Relaxed point defects in Zn2Si2SbAs3 (C2)

Each is one defect in a periodic cell, named by the atoms that it adds and removes. Nearby atoms may have rearranged, and its site needn't be the most stable one. Unless it was free, the lattice is the bulk crystal's, which may come from another functional.

Si in place of one Sb atom (As18Sb5Si13Zn12, charge +1), relaxed in r2SCAN:
48
Lattice="3.6809 -8.5644 5.122 3.6809 8.5644 5.122 -5.1363 0 10.263" pbc="T T T"
As 1.218 1.558 3.659
Zn -0.572 0.038 4.453
Sb 3.618 -1.32 5.075
Sb 3.657 4.388 5.119
Zn 1.664 -2.875 5.795
Zn 1.679 2.816 5.765
As -0.136 -1.351 6.469
Si 4.292 -5.526 6.963
Si 4.243 0.12 7.085
Si 4.254 5.864 7.102
As 2.42 -4.245 7.653
As 2.371 1.425 7.67
As 2.405 7.203 7.687
Si 0.491 5.875 8.236
Si 0.536 -5.532 8.262
Si 0.522 0.073 8.262
As -1.341 -4.217 8.92
As 4.936 -1.317 8.872
As 4.796 4.392 8.886
As -1.283 1.426 8.952
Zn 2.989 2.855 9.547
Zn 3.136 -2.911 9.584
Zn -3.325 0.125 9.594
Sb 1.113 -7.014 10.264
Sb 1.174 -1.369 10.285
Sb 1.082 4.444 10.264
Zn -0.965 -2.726 10.844
Zn 5.323 -0.07 10.909
Zn -0.866 2.86 10.924
As 3.546 -4.231 11.634
As -2.762 -1.29 11.591
As 3.614 1.575 11.57
Si 1.768 0.162 12.236
Si 1.756 -5.662 12.331
Si 1.71 5.883 12.288
As -0.148 1.458 12.79
As -0.171 7.198 12.857
As -0.173 -4.671 13.329
Si -2.075 0.183 13.349
Si -2.352 -5.667 13.381
Si -2.038 5.874 13.4
As 2.349 -1.319 14.009
Zn 0.489 2.844 14.688
Zn 0.531 -2.779 14.758
Si -1.011 -6.513 15.066
Zn 2.833 -0.015 16.067
As 1.036 -4.137 16.747
As 0.933 1.461 16.684

Si in place of one Sb atom (As36Sb11Si25Zn24, charge -1), relaxed in r2SCAN:
96
Lattice="1.1127 8.5644 10.2535 -1.1127 8.5644 -10.2535 -12.4981 5.7096 0.0189" pbc="T T T"
As -4.875 10.066 -8.898
As -11.189 12.959 -8.915
As -2.397 7.196 -7.727
As -8.645 10.031 -7.682
Si -4.291 11.568 -7.142
Si -10.563 14.412 -7.125
As -6.129 12.938 -6.476
As -12.398 15.798 -6.522
Zn -1.7 8.56 -5.824
Zn -7.959 11.428 -5.791
Sb -3.678 10.109 -5.128
Sb -9.943 12.955 -5.113
Zn -11.923 17.112 -4.469
Zn -5.641 8.557 -4.438
Zn -11.901 11.392 -4.407
Zn -5.643 14.271 -4.441
As -1.234 7.22 -3.776
As -7.475 10.078 -3.763
As -1.233 12.938 -3.776
As -7.478 15.789 -3.769
Si -3.057 5.838 -3.098
Si -9.318 8.716 -3.091
Si -3.066 11.565 -3.118
Si -9.32 14.42 -3.114
As -4.958 12.882 -2.55
As -11.222 15.736 -2.562
As -4.962 7.159 -2.548
As -11.232 9.99 -2.523
Si -6.876 5.861 -1.987
Si -0.612 8.704 -2.007
Si -6.856 11.567 -1.996
Si -0.614 14.432 -2.008
Si -6.858 17.278 -1.998
Si -0.56 2.906 -1.847
As -2.419 4.349 -1.342
As -8.737 7.208 -1.344
As -2.445 10.083 -1.347
As -8.7 12.937 -1.348
As -2.425 15.817 -1.316
As -8.698 18.651 -1.342
Zn -4.258 2.858 -0.661
Zn -4.28 8.571 -0.669
Zn -10.52 11.406 -0.668
Zn -4.255 14.292 -0.67
Zn -10.533 17.136 -0.672
Zn -10.727 5.862 -0.605
Si 0.001 1.597 0
Sb -6.25 4.393 0.011
Sb -0.001 7.246 0.001
Sb -6.264 10.1 0.013
Sb -0.002 12.969 0
Sb -6.245 15.819 0.01
Zn -1.766 17.283 0.629
Zn -1.975 5.692 0.687
Zn -8.251 8.554 0.677
Zn -1.959 11.418 0.695
Zn -8.215 14.268 0.688
Zn -8.242 20.003 0.694
As -3.8 7.225 1.361
As -10.083 10.057 1.358
As -3.8 12.934 1.36
As -10.049 15.787 1.364
Si -11.937 8.613 1.868
Si -5.647 5.861 2.017
Si -5.64 11.564 2.015
Si -11.886 14.415 2.026
Si -5.621 17.289 2.009
Si -11.888 20.14 2.029
As -1.267 4.278 2.542
As -7.55 7.169 2.577
As -1.28 10.021 2.586
As -7.543 12.868 2.578
Si -3.182 8.706 3.134
Si -9.446 11.544 3.121
Si -3.165 14.437 3.115
Si -9.428 17.279 3.135
As -5.019 10.084 3.787
As -11.263 12.936 3.796
As -5.019 15.79 3.774
As -11.271 18.643 3.791
Zn -0.593 5.687 4.418
Zn -6.861 8.577 4.46
Zn -0.586 11.402 4.495
Zn -6.853 14.28 4.461
Sb -2.555 7.245 5.135
Sb -2.559 12.972 5.127
Sb -8.821 15.825 5.146
Sb -8.838 10.116 5.151
Zn -4.526 11.423 5.824
Zn -10.787 14.273 5.846
As -0.098 10.086 6.542
As -6.367 12.933 6.495
Si -1.933 8.701 7.147
Si -8.221 11.584 7.159
As -3.839 10.017 7.702
As -10.105 12.903 7.748

Si in place of one Sb atom (As36Sb11Si25Zn24, atomic moments summing to 0.5 μB), relaxed in r2SCAN:
96
Lattice="1.1127 8.5644 10.2535 -1.1127 8.5644 -10.2535 -12.4981 5.7096 0.0189" pbc="T T T"
As -4.838 10.092 -8.916
As -11.188 12.959 -8.899
As -2.388 7.192 -7.709
As -8.629 10.034 -7.686
Si -4.28 11.581 -7.137
Si -10.559 14.421 -7.116
As -6.127 12.944 -6.473
As -12.398 15.804 -6.511
Zn -1.698 8.569 -5.808
Zn -7.957 11.43 -5.794
Sb -3.679 10.114 -5.127
Sb -9.942 12.957 -5.109
Zn -11.916 17.116 -4.462
Zn -5.642 8.565 -4.435
Zn -11.91 11.405 -4.408
Zn -5.64 14.278 -4.439
As -1.238 7.23 -3.769
As -7.474 10.085 -3.759
As -1.231 12.935 -3.78
As -7.475 15.796 -3.771
Si -3.065 5.847 -3.099
Si -9.327 8.731 -3.095
Si -3.06 11.566 -3.117
Si -9.315 14.427 -3.114
As -4.95 12.886 -2.555
As -11.216 15.741 -2.561
As -4.981 7.162 -2.543
As -11.231 10.013 -2.518
Si -6.902 5.857 -1.98
Si -0.608 8.714 -2.006
Si -6.855 11.578 -1.995
Si -0.613 14.419 -2.013
Si -6.855 17.283 -2.002
Si -0.572 2.934 -1.872
As -2.434 4.366 -1.33
As -8.773 7.236 -1.32
As -2.442 10.087 -1.346
As -8.697 12.948 -1.345
As -2.426 15.815 -1.338
As -8.697 18.652 -1.343
Zn -4.27 2.867 -0.672
Zn -4.275 8.574 -0.674
Zn -10.52 11.427 -0.659
Zn -4.261 14.29 -0.666
Zn -10.53 17.139 -0.672
Zn -10.741 5.79 -0.602
Si 0.001 1.637 0
Sb -6.256 4.401 0.019
Sb 0.001 7.261 0.003
Sb -6.251 10.111 0.01
Sb -0.002 12.967 0.001
Sb -6.244 15.822 0.006
Zn -1.757 17.212 0.614
Zn -1.971 5.713 0.691
Zn -8.229 8.571 0.695
Zn -1.961 11.421 0.696
Zn -8.218 14.276 0.695
Zn -8.237 19.997 0.689
As -3.8 7.236 1.363
As -10.068 10.072 1.357
As -3.799 12.938 1.36
As -10.048 15.795 1.365
Si -11.924 8.64 1.894
Si -5.64 5.869 2.02
Si -5.641 11.57 2.021
Si -11.886 14.426 2.029
Si -5.596 17.285 1.999
Si -11.887 20.129 2.033
As -1.264 4.301 2.546
As -7.546 7.173 2.582
As -1.282 10.029 2.585
As -7.544 12.877 2.579
Si -3.183 8.717 3.136
Si -9.446 11.557 3.129
Si -3.172 14.44 3.115
Si -9.421 17.282 3.132
As -5.022 10.09 3.789
As -11.265 12.946 3.793
As -5.018 15.797 3.777
As -11.261 18.649 3.795
Zn -0.584 5.699 4.429
Zn -6.858 8.581 4.463
Zn -0.582 11.413 4.481
Zn -6.855 14.285 4.462
Sb -2.553 7.252 5.13
Sb -8.837 10.119 5.148
Sb -2.552 12.979 5.126
Sb -8.819 15.832 5.147
Zn -4.526 11.437 5.816
Zn -10.793 14.283 5.834
As -0.099 10.1 6.529
As -6.371 12.94 6.495
Si -1.935 8.716 7.135
Si -8.215 11.582 7.155
As -3.842 10.028 7.695
As -10.113 12.896 7.726
